Relaxed surfaces of OsMg7Mo16O56 (P1)

Miller indices refer to the conventional cell with roughly a = 8.1 Å, b = 11.4 Å, c = 15.4 Å, alpha = 90.2°, beta = 114.7°, gamma = 89.8°. A slab's termination, or an adsorbate's site, needn't be the most stable one. Unless it was free, the lattice is the bulk crystal's, which may come from another functional.

A (001) slab (7 Mg, 16 Mo, 56 O and 1 Os atoms), relaxed in r2SCAN with the first 32 atoms held:
80
Lattice="8.1306 0 0 0.0632 11.4148 0 0 0 26.5319" pbc="T T F"
Mo 7.858 3.553 11.354
Mo 7.842 9.256 11.402
Mo 3.395 9.315 11.521
Mo 3.4 3.583 11.571
O 1.534 9.322 11.835
O 1.536 3.476 11.852
O 6.978 2.135 11.951
O 7.123 4.963 12.045
Mg 5.652 6.401 12.027
O 4.137 7.81 11.965
O 7.06 10.72 11.983
Os 5.608 0.709 12.06
O 4.209 2.099 12.08
O 7.049 7.902 12.186
O 4.215 4.945 12.401
O 4.278 10.668 12.357
O 5.719 0.719 14.113
O 5.705 6.454 14.153
O 2.912 9.199 14.35
O 2.881 3.493 14.409
O 2.801 0.702 14.525
O 5.785 3.564 14.549
Mg 4.285 4.99 14.497
O 2.803 6.404 14.545
O 5.812 9.296 14.531
Mg 4.31 10.672 14.502
O 0.241 2.122 14.7
O 0.286 7.847 14.735
Mo 6.517 2.074 15.03
Mo 6.545 7.793 14.979
Mo 2.063 2.138 15.144
Mo 2.104 7.862 15.143
O 0.774 2.014 7.397
O 0.84 4.895 7.408
O 6.077 4.926 7.534
O 0.823 7.726 7.462
O 0.852 10.591 7.459
O 6.079 7.732 7.558
O 6.046 2.031 7.718
Mg 7.521 3.474 7.692
Mg 7.545 9.171 7.734
O 6.106 10.634 7.69
O 3.479 6.343 7.793
O 3.409 0.649 7.867
Mo 1.528 0.615 8.133
Mo 1.601 6.302 8.117
Mo 5.303 6.324 8.227
Mo 5.233 0.62 8.341
O 7.663 3.596 9.642
O 7.596 9.126 9.699
O 1.194 0.654 9.808
O 1.324 6.275 9.801
O 3.678 3.761 9.907
O 5.545 6.329 9.946
O 3.631 9.514 9.855
O 5.4 0.615 10.095
O 4.429 5.061 16.575
O 6.276 7.593 16.645
O 4.456 10.764 16.569
O 6.223 1.828 16.683
O 0.502 5.084 16.714
O 0.552 10.845 16.721
O 2.388 7.974 16.841
O 2.309 2.216 16.85
Mo 4.664 5.091 18.291
Mo 4.699 10.798 18.286
Mo 0.233 5.113 18.398
Mo 0.269 10.833 18.404
O 6.488 5.07 18.736
O 6.522 10.78 18.73
Mg 2.413 2.251 18.815
Mg 2.45 7.962 18.805
O 3.852 0.789 18.951
O 3.882 3.689 18.966
O 3.881 6.497 18.957
O 3.921 9.4 18.971
O 0.962 0.837 19.096
O 1.015 3.709 19.091
O 0.997 6.545 19.055
O 1.05 9.418 19.076

A (001) slab (7 Mg, 16 Mo, 56 O and 1 Os atoms), relaxed in r2SCAN with the first 32 atoms held:
80
Lattice="8.1306 0 0 0.0632 11.4148 0 0 0 26.5632" pbc="T T F"
Mo 4.651 4.981 11.406
Mo 4.692 10.678 11.408
Mo 0.203 4.939 11.551
Mo 0.242 10.663 11.562
O 6.467 4.978 11.827
O 6.509 10.683 11.844
O 0.952 6.448 11.948
O 0.902 0.754 12.01
O 3.934 3.528 12.003
O 3.976 9.232 12.019
Mg 2.437 2.12 12.062
Mg 2.464 7.839 12.054
O 3.818 0.611 12.163
O 3.849 6.329 12.176
O 1.035 3.611 12.403
O 1.073 9.337 12.419
O 2.491 2.084 14.162
O 2.517 7.794 14.165
O 7.855 5.105 14.358
Mg 1.104 3.586 14.51
O 2.637 4.961 14.528
Mg 1.131 9.292 14.541
O 7.889 10.804 14.486
O 7.748 7.894 14.561
O 2.656 10.664 14.61
O 7.743 2.196 14.698
O 5.168 0.743 14.789
O 5.229 6.43 14.752
Mo 3.307 0.765 15.05
Mo 3.357 6.459 15.003
Mo 6.992 0.732 15.239
Mo 7.049 6.434 15.16
O 5.756 9.382 7.449
O 5.708 0.839 7.497
O 5.721 3.674 7.465
O 5.74 6.548 7.497
O 2.837 0.864 7.577
O 2.835 3.67 7.618
O 2.867 6.573 7.574
O 2.871 9.379 7.597
Mg 4.303 5.113 7.742
Mg 4.337 10.819 7.741
O 0.23 2.225 7.826
O 0.264 7.942 7.83
Mo 6.485 2.26 8.16
Mo 6.517 7.973 8.154
Mo 2.054 2.256 8.271
Mo 2.09 7.972 8.263
O 4.38 5.095 9.706
O 4.427 10.776 9.706
O 6.208 2.275 9.843
O 6.235 8.001 9.837
O 0.453 4.699 9.888
O 0.517 10.453 9.9
O 2.297 2.204 9.986
O 2.343 7.936 9.977
O 1.243 3.604 16.571
O 1.261 9.12 16.586
O 3.01 1.001 16.71
O 5.334 3.54 16.682
O 3.071 6.639 16.669
O 5.391 9.077 16.705
O 7.332 6.314 16.86
O 7.153 0.582 16.99
Mo 1.441 3.469 18.285
Mo 1.476 9.133 18.302
Mo 5.118 3.475 18.37
Mo 5.159 9.139 18.391
O 0.592 2.013 18.832
O 3.259 3.444 18.785
Mg 7.358 6.299 18.832
O 3.297 9.216 18.786
Os 7.328 0.593 18.864
O 0.64 10.578 18.892
O 5.943 2.024 18.991
O 0.649 4.833 19.033
O 0.681 7.748 19.01
O 5.993 10.584 19.016
O 5.91 4.87 19.076
O 5.932 7.738 19.104
